Relaxed structures from a DFT study of S on Mo's site at the 1/2⟨111⟩ screw dislocation in Mo (Im-3m)

They can include metastable forms and reference structures, such as a clean host or a free molecule. Learned potentials proposed many of the starting structures, and made any amorphous part.

The defect in the dipole's cell (Mo692S), relaxed in PBEsol with the first 510 atoms held:
693
Lattice="26.8772 -24.396 1.3538 26.8772 24.396 -1.3538 0 0 8.1315" pbc="T T T"
Mo 27.551 21.079 -1.038
Mo 14.741 12.197 -0.55
Mo 18.612 9.994 -0.378
Mo 18.611 14.401 -0.379
Mo 18.619 5.584 -0.28
Mo 22.465 7.778 -0.258
Mo 26.304 9.98 -0.275
Mo 22.466 12.197 -0.3
Mo 26.304 14.414 -0.275
Mo 22.464 16.616 -0.258
Mo 30.125 16.645 -0.294
Mo 30.104 3.303 -0.164
Mo 26.291 5.543 -0.197
Mo 26.291 18.851 -0.195
Mo 30.104 21.093 -0.162
Mo 18.591 1.157 -0.052
Mo 9.552 3.385 -0.087
Mo 22.445 3.35 -0.132
Mo 26.25 1.105 -0.048
Mo 26.25 23.29 -0.046
Mo 9.573 7.785 0.066
Mo 33.864 -3.379 0.217
Mo 18.54 -3.298 0.217
Mo 37.721 -1.165 0.218
Mo 14.756 -1.093 0.219
Mo 46.767 -3.369 0.291
Mo 13.46 5.582 0.335
Mo 13.452 9.99 0.295
Mo 42.921 -1.168 0.367
Mo 4.481 -1.073 0.375
Mo 50.574 -1.123 0.409
Mo 46.715 1.072 0.525
Mo 8.275 1.167 0.533
Mo 17.328 7.789 0.514
Mo 17.321 12.197 0.467
Mo 37.745 -9.991 0.606
Mo 37.737 -5.582 0.565
Mo 4.43 3.369 0.609
Mo 21.183 9.991 0.593
Mo 25.027 12.197 0.622
Mo 21.183 14.403 0.593
Mo 28.854 14.42 0.602
Mo 13.476 1.164 0.683
Mo 17.332 3.379 0.684
Mo 28.844 5.531 0.683
Mo 21.181 5.573 0.682
Mo 25.023 7.767 0.661
Mo 25.022 16.627 0.661
Mo 21.18 18.821 0.681
Mo 28.843 18.864 0.685
Mo 41.624 -7.786 0.834
Mo 10.882 -3.336 0.824
Mo 28.804 1.088 0.845
Mo 24.998 3.333 0.777
Mo 8.274 5.585 0.841
Mo 24.997 21.062 0.779
Mo 24.946 -1.106 0.948
Mo 21.143 1.14 0.86
Mo 28.752 -3.35 1.032
Mo 41.644 -3.385 0.987
Mo 32.605 -1.158 0.952
Mo 17.288 -1.068 1.019
Mo 24.905 -18.852 1.096
Mo 45.495 -5.585 1.072
Mo 24.905 -5.544 1.097
Mo 21.092 -3.304 1.065
Mo 12.16 3.405 1.129
Mo 12.16 7.783 1.13
Mo 32.578 -18.811 1.182
Mo 28.732 -16.617 1.158
Mo 24.893 -14.415 1.175
Mo 28.731 -12.198 1.2
Mo 24.893 -9.98 1.175
Mo 21.071 -7.75 1.196
Mo 28.732 -7.779 1.159
Mo 32.578 -5.584 1.18
Mo 49.321 -3.351 1.222
Mo 7.031 -1.067 1.238
Mo 32.585 -14.402 1.279
Mo 32.585 -9.994 1.279
Mo 36.428 -3.385 1.264
Mo 45.468 -1.158 1.301
Mo 16.033 9.992 1.327
Mo 16.033 14.403 1.326
Mo 36.455 -12.198 1.45
Mo 36.449 -7.785 1.418
Mo 13.438 -3.337 1.432
Mo 3.176 1.141 1.397
Mo 49.269 1.088 1.41
Mo 16.046 5.584 1.418
Mo 19.9 7.787 1.502
Mo 23.747 9.985 1.53
Mo 19.897 12.197 1.456
Mo 27.58 12.197 1.513
Mo 23.747 14.409 1.53
Mo 19.899 16.607 1.502
Mo 31.394 18.871 1.538
Mo 40.328 -9.991 1.648
Mo 10.846 1.166 1.581
Mo 6.988 3.379 1.576
Mo 19.891 3.368 1.649
Mo 23.737 5.558 1.61
Mo 27.576 7.757 1.552
Mo 27.576 16.637 1.553
Mo 23.736 18.836 1.611
Mo 40.336 -5.583 1.687
Mo 31.358 1.073 1.729
Mo 16.045 1.166 1.726
Mo 27.551 3.316 1.671
Mo 27.551 21.079 1.672
Mo 27.5 -23.273 1.845
Mo 27.5 -1.123 1.845
Mo 23.697 1.122 1.766
Mo 23.645 -21.079 1.938
Mo 44.204 -7.79 1.866
Mo 23.645 -3.317 1.94
Mo 35.151 -1.167 1.885
Mo 19.838 -1.074 1.882
Mo 10.861 5.582 1.923
Mo 27.46 -18.837 2
Mo 27.46 -5.559 2.001
Mo 31.305 -3.369 1.962
Mo 44.208 -3.379 2.035
Mo 5.78 -3.297 2.04
Mo 40.35 -1.167 2.029
Mo 9.564 -1.092 2.039
Mo 23.621 -16.638 2.058
Mo 31.297 -16.608 2.109
Mo 27.449 -14.409 2.081
Mo 23.616 -12.198 2.098
Mo 27.449 -9.986 2.081
Mo 23.62 -7.758 2.059
Mo 31.297 -7.788 2.109
Mo 19.802 -5.525 2.075
Mo 15.989 -3.308 2.129
Mo 31.3 -12.198 2.155
Mo 35.15 -5.585 2.193
Mo 1.927 -1.089 2.201
Mo 48.02 -1.142 2.214
Mo 14.747 7.785 2.193
Mo 14.741 12.197 2.161
Mo 35.164 -14.403 2.285
Mo 35.163 -9.993 2.284
Mo 51.823 1.105 2.303
Mo 5.729 1.157 2.31
Mo 14.768 3.384 2.347
Mo 18.612 9.994 2.332
Mo 18.611 14.401 2.332
Mo 47.969 3.303 2.419
Mo 18.619 5.584 2.431
Mo 26.304 9.98 2.436
Mo 22.466 12.197 2.411
Mo 26.304 14.414 2.436
Mo 30.125 16.645 2.417
Mo 39.037 -12.198 2.483
Mo 39.036 -7.784 2.481
Mo 39.037 -3.406 2.482
Mo 12.159 -1.109 2.486
Mo 30.104 3.303 2.546
Mo 26.291 5.543 2.514
Mo 22.465 7.778 2.452
Mo 22.464 16.616 2.452
Mo 26.291 18.851 2.515
Mo 30.104 21.093 2.549
Mo 9.552 3.385 2.624
Mo 22.445 3.35 2.579
Mo 26.25 1.105 2.663
Mo 18.591 1.157 2.659
Mo 26.25 23.29 2.665
Mo 26.199 -21.062 2.832
Mo 42.922 -5.586 2.769
Mo 8.331 -3.307 2.838
Mo 26.198 -3.333 2.834
Mo 22.392 -1.089 2.766
Mo 30.053 -1.141 2.751
Mo 9.573 7.785 2.777
Mo 22.353 -18.865 2.926
Mo 30.016 -18.822 2.929
Mo 26.174 -16.628 2.949
Mo 26.174 -7.768 2.95
Mo 30.016 -5.574 2.929
Mo 22.352 -5.531 2.928
Mo 33.864 -3.379 2.928
Mo 18.54 -3.298 2.928
Mo 37.721 -1.165 2.929
Mo 14.756 -1.093 2.93
Mo 30.013 -14.404 3.018
Mo 26.17 -12.198 2.989
Mo 22.342 -9.975 3.01
Mo 30.013 -9.992 3.018
Mo 46.767 -3.369 3.001
Mo 13.46 5.582 3.046
Mo 13.452 9.99 3.005
Mo 33.869 -16.606 3.099
Mo 33.875 -12.198 3.144
Mo 33.869 -7.79 3.097
Mo 42.921 -1.168 3.078
Mo 4.481 -1.073 3.086
Mo 50.574 -1.123 3.12
Mo 46.715 1.072 3.236
Mo 8.275 1.167 3.243
Mo 17.328 7.789 3.224
Mo 17.321 12.197 3.178
Mo 37.745 -14.406 3.317
Mo 37.745 -9.991 3.316
Mo 37.737 -5.582 3.276
Mo 4.43 3.369 3.32
Mo 21.183 9.991 3.303
Mo 25.027 12.197 3.332
Mo 21.183 14.403 3.303
Mo 28.854 14.42 3.313
Mo 13.476 1.164 3.394
Mo 17.332 3.379 3.394
Mo 28.844 5.531 3.393
Mo 21.181 5.573 3.393
Mo 25.023 7.767 3.371
Mo 25.022 16.627 3.372
Mo 21.18 18.821 3.392
Mo 28.844 18.864 3.396
Mo 41.624 -7.786 3.545
Mo 10.882 -3.336 3.535
Mo 24.998 3.333 3.488
Mo 24.997 21.062 3.489
Mo 21.143 1.14 3.571
Mo 28.804 1.088 3.556
Mo 8.274 5.585 3.552
Mo 28.753 -21.045 3.743
Mo 28.752 -3.35 3.743
Mo 41.644 -3.385 3.697
Mo 32.605 -1.158 3.663
Mo 17.288 -1.068 3.73
Mo 24.946 -1.106 3.658
Mo 24.905 -18.852 3.806
Mo 45.495 -5.585 3.782
Mo 24.905 -5.544 3.808
Mo 21.092 -3.304 3.775
Mo 12.16 3.405 3.839
Mo 12.16 7.783 3.84
Mo 32.578 -18.811 3.893
Mo 28.732 -16.617 3.869
Mo 24.893 -14.415 3.885
Mo 28.731 -12.198 3.911
Mo 24.893 -9.98 3.886
Mo 21.071 -7.75 3.906
Mo 28.732 -7.779 3.869
Mo 32.578 -5.584 3.891
Mo 49.321 -3.351 3.932
Mo 7.031 -1.067 3.949
Mo 32.585 -14.402 3.989
Mo 32.585 -9.994 3.989
Mo 36.429 -3.385 3.975
Mo 45.468 -1.158 4.011
Mo 16.033 9.992 4.037
Mo 16.033 14.403 4.036
Mo 36.449 -7.785 4.129
Mo 13.438 -3.337 4.143
Mo 3.176 1.141 4.108
Mo 49.269 1.088 4.12
Mo 16.046 5.584 4.129
Mo 36.455 -12.198 4.161
Mo 19.9 7.787 4.213
Mo 23.747 9.985 4.24
Mo 19.897 12.197 4.166
Mo 27.58 12.197 4.223
Mo 23.747 14.409 4.24
Mo 19.899 16.607 4.212
Mo 31.394 18.871 4.248
Mo 10.846 1.166 4.292
Mo 6.988 3.379 4.286
Mo 23.737 5.558 4.321
Mo 27.576 7.757 4.262
Mo 27.576 16.637 4.264
Mo 23.736 18.836 4.321
Mo 40.328 -9.991 4.359
Mo 40.336 -5.583 4.398
Mo 31.358 1.073 4.439
Mo 16.045 1.166 4.437
Mo 27.551 3.316 4.381
Mo 19.891 3.368 4.359
Mo 27.551 21.079 4.383
Mo 23.697 1.122 4.476
Mo 27.5 -23.273 4.556
Mo 23.645 -21.079 4.649
Mo 44.204 -7.79 4.576
Mo 35.151 -1.167 4.596
Mo 19.838 -1.074 4.593
Mo 27.5 -1.123 4.556
Mo 10.861 5.582 4.634
Mo 27.46 -18.837 4.71
Mo 27.46 -5.559 4.711
Mo 31.305 -3.369 4.673
Mo 44.209 -3.379 4.746
Mo 23.645 -3.317 4.651
Mo 40.351 -1.167 4.739
Mo 9.564 -1.092 4.749
Mo 23.621 -16.638 4.768
Mo 31.297 -16.608 4.82
Mo 27.449 -14.409 4.792
Mo 23.616 -12.198 4.809
Mo 27.449 -9.986 4.792
Mo 23.62 -7.758 4.77
Mo 31.297 -7.788 4.819
Mo 19.802 -5.525 4.785
Mo 5.78 -3.298 4.751
Mo 15.989 -3.308 4.839
Mo 31.3 -12.198 4.865
Mo 35.15 -5.585 4.903
Mo 1.927 -1.089 4.911
Mo 48.02 -1.142 4.924
Mo 14.747 7.785 4.903
Mo 14.741 12.197 4.871
Mo 35.164 -14.403 4.996
Mo 35.163 -9.993 4.995
Mo 51.823 1.105 5.013
Mo 5.729 1.157 5.021
Mo 18.612 9.994 5.043
Mo 18.611 14.401 5.042
Mo 47.969 3.303 5.129
Mo 14.768 3.384 5.058
Mo 18.619 5.584 5.141
Mo 26.304 9.98 5.146
Mo 22.466 12.197 5.121
Mo 26.304 14.414 5.146
Mo 30.125 16.645 5.127
Mo 39.037 -12.198 5.193
Mo 39.036 -7.784 5.192
Mo 39.037 -3.406 5.193
Mo 12.159 -1.109 5.196
Mo 26.291 5.543 5.224
Mo 22.465 7.778 5.163
Mo 22.464 16.616 5.163
Mo 26.291 18.851 5.226
Mo 30.104 3.303 5.257
Mo 9.552 3.385 5.334
Mo 22.445 3.35 5.289
Mo 30.104 21.093 5.259
Mo 26.25 1.105 5.373
Mo 18.591 1.157 5.369
Mo 26.25 23.29 5.375
Mo 26.199 -21.062 5.543
Mo 42.922 -5.586 5.48
Mo 8.331 -3.307 5.549
Mo 26.198 -3.333 5.544
Mo 22.392 -1.089 5.476
Mo 30.053 -1.141 5.462
Mo 9.573 7.785 5.487
Mo 22.353 -18.865 5.636
Mo 30.016 -18.822 5.64
Mo 30.016 -5.574 5.639
Mo 22.352 -5.531 5.639
Mo 33.864 -3.379 5.638
Mo 18.54 -3.298 5.638
Mo 37.721 -1.164 5.639
Mo 14.756 -1.093 5.64
Mo 26.174 -16.628 5.66
Mo 30.013 -14.404 5.729
Mo 26.17 -12.198 5.7
Mo 22.342 -9.975 5.72
Mo 30.013 -9.992 5.729
Mo 26.174 -7.768 5.661
Mo 46.767 -3.369 5.712
Mo 13.452 9.99 5.716
Mo 33.869 -16.606 5.809
Mo 33.869 -7.79 5.808
Mo 42.921 -1.168 5.788
Mo 4.481 -1.073 5.796
Mo 50.574 -1.123 5.83
Mo 13.46 5.582 5.756
Mo 33.875 -12.198 5.854
Mo 46.715 1.072 5.946
Mo 17.328 7.789 5.935
Mo 17.321 12.197 5.888
Mo 37.745 -14.406 6.027
Mo 37.745 -9.991 6.027
Mo 37.737 -5.582 5.986
Mo 8.275 1.167 5.954
Mo 4.43 3.369 6.03
Mo 21.183 9.991 6.014
Mo 25.027 12.197 6.043
Mo 21.183 14.403 6.014
Mo 28.854 14.42 6.024
Mo 13.476 1.164 6.105
Mo 17.332 3.379 6.105
Mo 28.844 5.531 6.104
Mo 21.181 5.573 6.103
Mo 25.023 7.767 6.082
Mo 25.022 16.627 6.083
Mo 21.18 18.821 6.103
Mo 28.844 18.864 6.107
Mo 10.882 -3.336 6.245
Mo 24.998 3.333 6.198
Mo 24.997 21.062 6.2
Mo 41.624 -7.786 6.255
Mo 21.143 1.14 6.281
Mo 28.804 1.088 6.266
Mo 8.274 5.585 6.262
Mo 41.644 -3.385 6.408
Mo 32.605 -1.158 6.374
Mo 17.288 -1.068 6.44
Mo 24.946 -1.106 6.369
Mo 28.753 -21.045 6.454
Mo 24.905 -18.852 6.517
Mo 45.495 -5.585 6.493
Mo 24.905 -5.544 6.518
Mo 28.752 -3.35 6.453
Mo 21.092 -3.304 6.486
Mo 32.578 -18.811 6.603
Mo 28.732 -16.617 6.579
Mo 24.893 -14.415 6.596
Mo 28.731 -12.198 6.621
Mo 24.893 -9.98 6.596
Mo 21.071 -7.75 6.617
Mo 28.732 -7.779 6.58
Mo 32.578 -5.584 6.601
Mo 49.321 -3.351 6.643
Mo 12.16 3.405 6.55
Mo 12.16 7.783 6.551
Mo 32.585 -14.402 6.7
Mo 32.585 -9.994 6.7
Mo 36.428 -3.385 6.685
Mo 45.468 -1.158 6.722
Mo 7.031 -1.067 6.659
Mo 16.033 9.992 6.748
Mo 16.033 14.403 6.747
Mo 36.449 -7.785 6.839
Mo 3.176 1.141 6.819
Mo 49.269 1.088 6.83
Mo 16.046 5.584 6.839
Mo 36.455 -12.198 6.871
Mo 13.438 -3.337 6.854
Mo 19.9 7.787 6.924
Mo 19.897 12.197 6.877
Mo 27.58 12.197 6.934
Mo 19.899 16.607 6.923
Mo 10.846 1.166 7.003
Mo 6.988 3.379 6.997
Mo 23.737 5.558 7.032
Mo 27.576 7.757 6.973
Mo 23.747 9.985 6.951
Mo 23.747 14.409 6.951
Mo 27.576 16.637 6.974
Mo 23.736 18.836 7.032
Mo 31.394 18.871 6.959
Mo 40.328 -9.991 7.069
Mo 40.336 -5.583 7.108
Mo 31.358 1.073 7.149
Mo 16.045 1.166 7.148
Mo 27.551 3.316 7.092
Mo 19.891 3.368 7.07
Mo 23.697 1.122 7.187
Mo 27.5 -23.273 7.266
Mo 44.204 -7.79 7.287
Mo 35.152 -1.167 7.306
Mo 19.838 -1.074 7.304
Mo 27.5 -1.123 7.266
Mo 10.861 5.582 7.345
Mo 23.645 -21.079 7.359
Mo 27.46 -18.837 7.421
Mo 27.46 -5.559 7.421
Mo 31.305 -3.369 7.383
Mo 23.645 -3.317 7.361
Mo 40.351 -1.167 7.449
Mo 23.621 -16.638 7.479
Mo 31.297 -16.608 7.53
Mo 27.449 -14.409 7.502
Mo 23.616 -12.198 7.519
Mo 27.449 -9.986 7.502
Mo 23.62 -7.758 7.48
Mo 31.297 -7.788 7.529
Mo 19.802 -5.525 7.496
Mo 44.209 -3.379 7.457
Mo 5.78 -3.297 7.462
Mo 15.989 -3.308 7.55
Mo 9.564 -1.092 7.46
Mo 31.3 -12.198 7.575
Mo 35.15 -5.585 7.614
Mo 1.927 -1.089 7.622
Mo 48.02 -1.142 7.634
Mo 14.747 7.785 7.614
Mo 35.164 -14.403 7.705
Mo 35.163 -9.993 7.705
Mo 51.823 1.105 7.724
Mo 5.729 1.157 7.732
Mo 47.969 3.303 7.84
Mo 14.768 3.384 7.769
Mo 39.037 -12.198 7.903
Mo 39.036 -7.784 7.902
Mo 39.037 -3.406 7.904
Mo 12.159 -1.109 7.907
Mo 42.922 -5.586 8.191
Mo 22.392 -1.089 8.187
Mo 30.053 -1.141 8.172
Mo 26.199 -21.062 8.253
Mo 22.353 -18.865 8.346
Mo 30.016 -5.574 8.349
Mo 22.352 -5.531 8.349
Mo 8.33 -3.307 8.26
Mo 26.198 -3.333 8.254
Mo 30.016 -18.822 8.35
Mo 26.174 -16.628 8.37
Mo 30.013 -14.404 8.439
Mo 26.17 -12.198 8.41
Mo 22.342 -9.975 8.43
Mo 30.013 -9.992 8.439
Mo 26.174 -7.768 8.371
Mo 33.869 -16.606 8.519
Mo 33.869 -7.79 8.518
Mo 33.875 -12.198 8.564
Mo 37.745 -14.406 8.737
Mo 28.753 -21.045 9.164
Mo 37.764 12.186 -0.609
Mo 33.941 9.977 -0.437
Mo 33.947 14.417 -0.439
Mo 30.127 7.751 -0.293
Mo 30.129 12.197 -0.335
Mo 44.128 5.532 -0.102
Mo 40.315 3.338 0.074
Mo 40.318 7.75 0.172
Mo 36.499 14.395 0.349
Mo 36.489 5.55 0.415
Mo 36.437 9.994 0.408
Mo 14.707 -5.546 0.491
Mo 32.672 7.751 0.543
Mo 32.673 12.197 0.501
Mo 32.673 16.645 0.541
Mo 28.855 9.975 0.603
Mo 10.889 -7.775 0.75
Mo 36.441 1.094 0.683
Mo 32.658 3.299 0.685
Mo 46.678 5.526 0.716
Mo 42.863 3.312 0.77
Mo 42.855 7.765 0.909
Mo 7.066 -5.528 0.997
Mo 39.038 1.11 1.124
Mo 39.029 5.56 1.127
Mo 39.023 9.982 1.107
Mo 21.07 -16.645 1.191
Mo 21.067 -12.198 1.235
Mo 17.234 -14.419 1.33
Mo 17.25 -9.981 1.339
Mo 17.252 -5.53 1.258
Mo 35.215 7.753 1.345
Mo 35.207 12.203 1.32
Mo 35.216 16.638 1.34
Mo 13.425 -12.185 1.518
Mo 13.432 -7.772 1.505
Mo 35.208 3.308 1.486
Mo 31.397 5.526 1.539
Mo 31.404 9.973 1.452
Mo 31.403 14.421 1.452
Mo 41.633 1.092 1.571
Mo 45.416 3.299 1.568
Mo 9.613 -5.545 1.764
Mo 41.578 5.553 1.838
Mo 41.575 9.982 1.877
Mo 37.767 7.781 2.099
Mo 37.768 12.185 2.092
Mo 19.796 -14.422 2.158
Mo 19.794 -9.975 2.16
Mo 37.758 3.345 2.179
Mo 15.973 -12.207 2.293
Mo 15.977 -7.763 2.273
Mo 33.952 9.976 2.278
Mo 33.954 14.416 2.27
Mo 44.165 1.068 2.371
Mo 33.95 5.532 2.356
Mo 30.126 7.75 2.417
Mo 30.128 12.198 2.375
Mo 12.158 -9.987 2.484
Mo 12.16 -5.558 2.484
Mo 33.909 1.068 2.593
Mo 44.124 5.532 2.61
Mo 40.316 3.345 2.785
Mo 40.308 7.78 2.867
Mo 40.305 12.185 2.875
Mo 22.34 -14.42 3.006
Mo 18.52 -16.64 3.064
Mo 18.52 -12.203 3.107
Mo 18.524 -7.752 3.071
Mo 36.496 5.553 3.128
Mo 36.499 9.983 3.09
Mo 36.497 14.402 3.069
Mo 14.706 -5.545 3.2
Mo 32.677 12.192 3.215
Mo 14.699 -9.995 3.252
Mo 32.677 7.756 3.255
Mo 28.857 9.975 3.314
Mo 32.672 16.644 3.252
Mo 36.441 1.093 3.394
Mo 32.657 3.299 3.397
Mo 46.678 5.526 3.426
Mo 10.884 -7.779 3.457
Mo 42.866 3.308 3.479
Mo 42.858 7.753 3.621
Mo 7.068 -5.53 3.707
Mo 39.038 1.11 3.832
Mo 39.044 5.56 3.839
Mo 21.071 -16.646 3.903
Mo 21.068 -12.197 3.946
Mo 39.051 9.983 3.858
Mo 17.246 -14.42 4.042
Mo 17.252 -5.53 3.969
Mo 35.223 12.189 4.028
Mo 35.22 16.634 4.049
Mo 17.242 -9.981 4.052
Mo 35.22 7.765 4.058
Mo 13.436 -7.779 4.218
Mo 35.211 3.313 4.195
Mo 31.396 5.526 4.249
Mo 31.401 9.974 4.163
Mo 31.403 14.42 4.162
Mo 41.632 1.093 4.282
Mo 45.416 3.298 4.279
Mo 9.614 -5.544 4.476
Mo 41.585 5.55 4.551
Mo 41.637 9.992 4.559
Mo 37.757 7.751 4.795
Mo 37.771 12.212 4.802
Mo 19.793 -14.422 4.869
Mo 19.794 -9.974 4.87
Mo 37.759 3.338 4.89
Mo 15.989 -12.193 5.001
Mo 15.98 -7.759 4.982
Mo 33.963 9.977 4.99
Mo 33.946 14.416 4.982
Mo 44.165 1.067 5.082
Mo 33.946 5.532 5.067
Mo 30.127 7.75 5.128
Mo 30.13 12.197 5.087
Mo 12.161 -9.987 5.191
Mo 12.161 -5.558 5.192
Mo 33.909 1.068 5.304
Mo 44.131 5.53 5.32
Mo 40.314 3.337 5.494
Mo 40.296 7.796 5.573
Mo 40.309 12.185 5.576
Mo 22.342 -14.42 5.718
Mo 18.525 -16.646 5.777
Mo 18.524 -12.198 5.82
Mo 18.523 -7.752 5.782
Mo 36.492 5.548 5.842
Mo 36.557 9.977 5.801
Mo 36.491 14.414 5.775
Mo 14.707 -5.546 5.912
Mo 32.68 12.196 5.922
Mo 14.697 -10.001 5.972
Mo 32.677 7.752 5.963
Mo 28.855 9.975 6.024
Mo 32.673 16.645 5.962
Mo 36.441 1.093 6.104
Mo 32.658 3.298 6.106
Mo 46.678 5.526 6.138
Mo 10.887 -7.771 6.171
Mo 42.863 3.313 6.191
Mo 42.845 7.768 6.333
Mo 7.067 -5.53 6.419
Mo 39.038 1.111 6.544
Mo 39.036 5.557 6.549
S 39.037 9.798 6.548
Mo 21.07 -16.645 6.613
Mo 21.068 -12.198 6.657
Mo 17.254 -5.528 6.679
Mo 35.23 12.189 6.733
Mo 17.256 -14.419 6.757
Mo 17.249 -9.98 6.762
Mo 35.228 7.768 6.766
Mo 35.221 16.63 6.762
Mo 13.431 -7.776 6.926
Mo 35.211 3.313 6.906
Mo 31.406 9.973 6.869
Mo 31.403 14.421 6.872
Mo 41.633 1.092 6.993
Mo 45.416 3.298 6.99
Mo 31.396 5.526 6.959
Mo 9.613 -5.545 7.186
Mo 41.582 5.548 7.255
Mo 41.517 9.977 7.297
Mo 37.778 7.796 7.525
Mo 19.791 -14.422 7.583
Mo 19.794 -9.975 7.582
Mo 37.761 3.337 7.601
Mo 15.967 -12.207 7.719
Mo 15.975 -7.767 7.691
Mo 44.165 1.068 7.792
Mo 33.943 5.53 7.777
Mo 12.159 -9.992 7.903
Mo 12.16 -5.557 7.904
Mo 33.908 1.067 8.014
Mo 22.342 -14.42 8.428
Mo 18.52 -16.644 8.488
Mo 18.517 -12.2 8.531
Mo 18.523 -7.751 8.492
Mo 14.706 -9.983 8.678
